Relaxed surfaces of RbGa4Co14Fe12 (P4/mmm)

Miller indices refer to the conventional cell with roughly a = 4.0 Å, c = 26.1 Å. A slab's termination, or an adsorbate's site, needn't be the most stable one. Unless it was free, the lattice is the bulk crystal's, which may come from another functional.

A (110) slab (56 Co, 48 Fe, 16 Ga and 4 Rb atoms, net moment 245 μB), relaxed in r2SCAN with the first 47 atoms held:
124
Lattice="5.6831 0 0 0 26.1039 0 0 0 27.2662" pbc="T T F"
Ga 1.421 3.089 12.212
Ga 4.262 3.089 12.212
Fe 1.421 5.953 12.212
Fe 4.262 5.953 12.212
Fe 1.421 8.796 12.212
Fe 4.262 8.796 12.212
Fe 1.421 11.634 12.212
Fe 4.262 11.634 12.212
Fe 1.421 14.47 12.212
Fe 4.262 14.47 12.212
Fe 1.421 17.308 12.212
Fe 4.262 17.308 12.212
Fe 1.421 20.151 12.212
Fe 4.262 20.151 12.212
Ga 1.421 23.015 12.212
Ga 4.262 23.015 12.212
Rb 0 0 13.633
Co 0 4.595 13.633
Co 2.842 4.6 13.633
Co 0 7.392 13.633
Co 2.842 7.391 13.633
Co 0 10.218 13.633
Co 2.842 10.218 13.633
Co 0 13.052 13.633
Co 2.842 13.052 13.633
Co 0 15.886 13.633
Co 2.842 15.886 13.633
Co 0 18.712 13.633
Co 2.842 18.712 13.633
Co 0 21.509 13.633
Co 2.842 21.504 13.633
Ga 1.421 3.089 15.054
Ga 4.262 3.089 15.054
Fe 1.421 5.953 15.054
Fe 4.262 5.953 15.054
Fe 1.421 8.796 15.054
Fe 4.262 8.796 15.054
Fe 1.421 11.634 15.054
Fe 4.262 11.634 15.054
Fe 1.421 14.47 15.054
Fe 4.262 14.47 15.054
Fe 1.421 17.308 15.054
Fe 4.262 17.308 15.054
Fe 1.421 20.151 15.054
Fe 4.262 20.151 15.054
Ga 1.421 23.015 15.054
Ga 4.262 23.015 15.054
Rb 0 0 7.432
Ga 1.415 3.228 9.139
Ga 4.268 3.228 9.139
Ga 1.415 22.876 9.139
Ga 4.268 22.876 9.139
Fe 1.452 5.989 9.449
Fe 4.231 5.989 9.449
Fe 1.329 8.826 9.396
Fe 4.354 8.826 9.396
Fe 1.503 11.606 9.415
Fe 4.18 11.606 9.415
Fe 1.503 14.497 9.415
Fe 4.18 14.497 9.415
Fe 1.329 17.278 9.396
Fe 4.354 17.278 9.396
Fe 1.452 20.115 9.449
Fe 4.231 20.115 9.449
Rb 2.842 0 10.561
Co 0 4.602 10.757
Co 2.842 4.575 10.761
Co 0 7.392 10.776
Co 2.842 7.407 10.765
Co 0 10.228 10.782
Co 2.842 10.211 10.784
Co 0 13.052 10.757
Co 2.842 13.052 10.781
Co 0 15.876 10.782
Co 2.842 15.893 10.784
Co 0 18.711 10.776
Co 2.842 18.697 10.765
Co 0 21.502 10.757
Co 2.842 21.529 10.761
Co 0 7.414 16.421
Co 2.842 7.414 16.421
Co 0 10.228 16.42
Co 2.842 10.229 16.42
Co 0 13.052 16.42
Co 2.842 13.052 16.419
Co 0 15.876 16.42
Co 2.842 15.875 16.42
Co 0 18.69 16.421
Co 2.842 18.69 16.421
Co 0 4.589 16.482
Co 2.842 4.587 16.479
Co 0 21.515 16.482
Co 2.842 21.517 16.479
Rb 2.842 0 17.532
Fe 1.42 6.052 17.878
Fe 4.263 6.052 17.878
Fe 1.42 8.849 17.917
Fe 4.263 8.849 17.917
Fe 1.421 11.646 17.912
Fe 4.262 11.646 17.912
Fe 1.421 14.458 17.912
Fe 4.262 14.458 17.912
Fe 1.42 17.255 17.917
Fe 4.263 17.255 17.917
Fe 1.42 20.052 17.878
Fe 4.263 20.052 17.878
Ga 1.418 3.363 18.184
Ga 4.266 3.363 18.184
Ga 1.418 22.741 18.184
Ga 4.266 22.741 18.184
Co 0 7.429 19.198
Co 2.842 7.429 19.198
Co 0 10.249 19.187
Co 2.842 10.243 19.187
Co 0 13.052 19.179
Co 2.842 13.052 19.18
Co 0 15.855 19.187
Co 2.842 15.861 19.187
Co 0 18.675 19.198
Co 2.842 18.675 19.198
Co 0 4.967 19.447
Co 0 21.137 19.447
Co 2.842 4.974 19.459
Co 2.842 21.13 19.459

A (110) slab (56 Co, 48 Fe, 16 Ga and 4 Rb atoms, net moment 243.8 μB), relaxed in r2SCAN with the first 62 atoms held:
124
Lattice="5.6831 0 0 0 26.1039 0 0 0 25.8454" pbc="T T F"
Rb 2.842 0 10.792
Co 0 4.6 10.792
Co 2.842 4.595 10.792
Co 0 7.391 10.792
Co 2.842 7.392 10.792
Co 0 10.218 10.792
Co 2.842 10.218 10.792
Co 0 13.052 10.792
Co 2.842 13.052 10.792
Co 0 15.886 10.792
Co 2.842 15.886 10.792
Co 0 18.712 10.792
Co 2.842 18.712 10.792
Co 0 21.504 10.792
Co 2.842 21.509 10.792
Ga 1.421 3.089 12.212
Ga 4.262 3.089 12.212
Fe 1.421 5.953 12.212
Fe 4.262 5.953 12.212
Fe 1.421 8.796 12.212
Fe 4.262 8.796 12.212
Fe 1.421 11.634 12.212
Fe 4.262 11.634 12.212
Fe 1.421 14.47 12.212
Fe 4.262 14.47 12.212
Fe 1.421 17.308 12.212
Fe 4.262 17.308 12.212
Fe 1.421 20.151 12.212
Fe 4.262 20.151 12.212
Ga 1.421 23.015 12.212
Ga 4.262 23.015 12.212
Rb 0 0 13.633
Co 0 4.595 13.633
Co 2.842 4.6 13.633
Co 0 7.392 13.633
Co 2.842 7.391 13.633
Co 0 10.218 13.633
Co 2.842 10.218 13.633
Co 0 13.052 13.633
Co 2.842 13.052 13.633
Co 0 15.886 13.633
Co 2.842 15.886 13.633
Co 0 18.712 13.633
Co 2.842 18.712 13.633
Co 0 21.509 13.633
Co 2.842 21.504 13.633
Ga 1.421 3.089 15.054
Ga 4.262 3.089 15.054
Fe 1.421 5.953 15.054
Fe 4.262 5.953 15.054
Fe 1.421 8.796 15.054
Fe 4.262 8.796 15.054
Fe 1.421 11.634 15.054
Fe 4.262 11.634 15.054
Fe 1.421 14.47 15.054
Fe 4.262 14.47 15.054
Fe 1.421 17.308 15.054
Fe 4.262 17.308 15.054
Fe 1.421 20.151 15.054
Fe 4.262 20.151 15.054
Ga 1.421 23.015 15.054
Ga 4.262 23.015 15.054
Rb 0 0 7.433
Co 2.842 4.926 7.827
Co 2.842 21.178 7.827
Co 0 4.755 7.932
Co 0 21.349 7.932
Co 0 7.382 8.034
Co 2.842 7.393 8.035
Co 2.842 10.209 8.037
Co 0 10.267 8.035
Co 2.842 13.052 8.044
Co 0 15.837 8.035
Co 2.842 15.895 8.037
Co 0 18.722 8.034
Co 2.842 18.711 8.035
Co 0 13.052 8.056
Ga 1.459 3.244 9.141
Ga 4.224 3.244 9.141
Ga 1.459 22.859 9.141
Ga 4.224 22.859 9.141
Fe 1.416 8.819 9.31
Fe 4.267 8.819 9.31
Fe 1.425 11.637 9.317
Fe 4.258 11.637 9.317
Fe 1.425 14.467 9.317
Fe 4.258 14.467 9.317
Fe 1.416 17.285 9.31
Fe 4.267 17.285 9.31
Fe 1.412 6.007 9.351
Fe 4.271 6.007 9.351
Fe 1.412 20.097 9.351
Fe 4.271 20.097 9.351
Co 0 4.632 16.505
Co 2.842 4.587 16.48
Co 0 7.404 16.477
Co 2.842 7.429 16.467
Co 0 10.232 16.491
Co 2.842 10.213 16.485
Co 0 13.052 16.506
Co 2.842 13.052 16.479
Co 0 15.872 16.491
Co 2.842 15.891 16.485
Co 0 18.7 16.477
Co 2.842 18.675 16.467
Co 0 21.472 16.505
Co 2.842 21.517 16.48
Rb 2.842 0 17.834
Fe 1.528 6.06 17.841
Fe 4.155 6.06 17.841
Fe 1.528 20.044 17.841
Fe 4.155 20.044 17.841
Fe 1.329 8.802 17.869
Fe 4.354 8.802 17.869
Fe 1.509 11.624 17.852
Fe 4.174 11.624 17.852
Fe 1.509 14.48 17.852
Fe 4.174 14.48 17.852
Fe 1.329 17.302 17.869
Fe 4.354 17.302 17.869
Ga 1.402 3.392 18.178
Ga 4.281 3.392 18.178
Ga 1.402 22.712 18.178
Ga 4.281 22.712 18.178
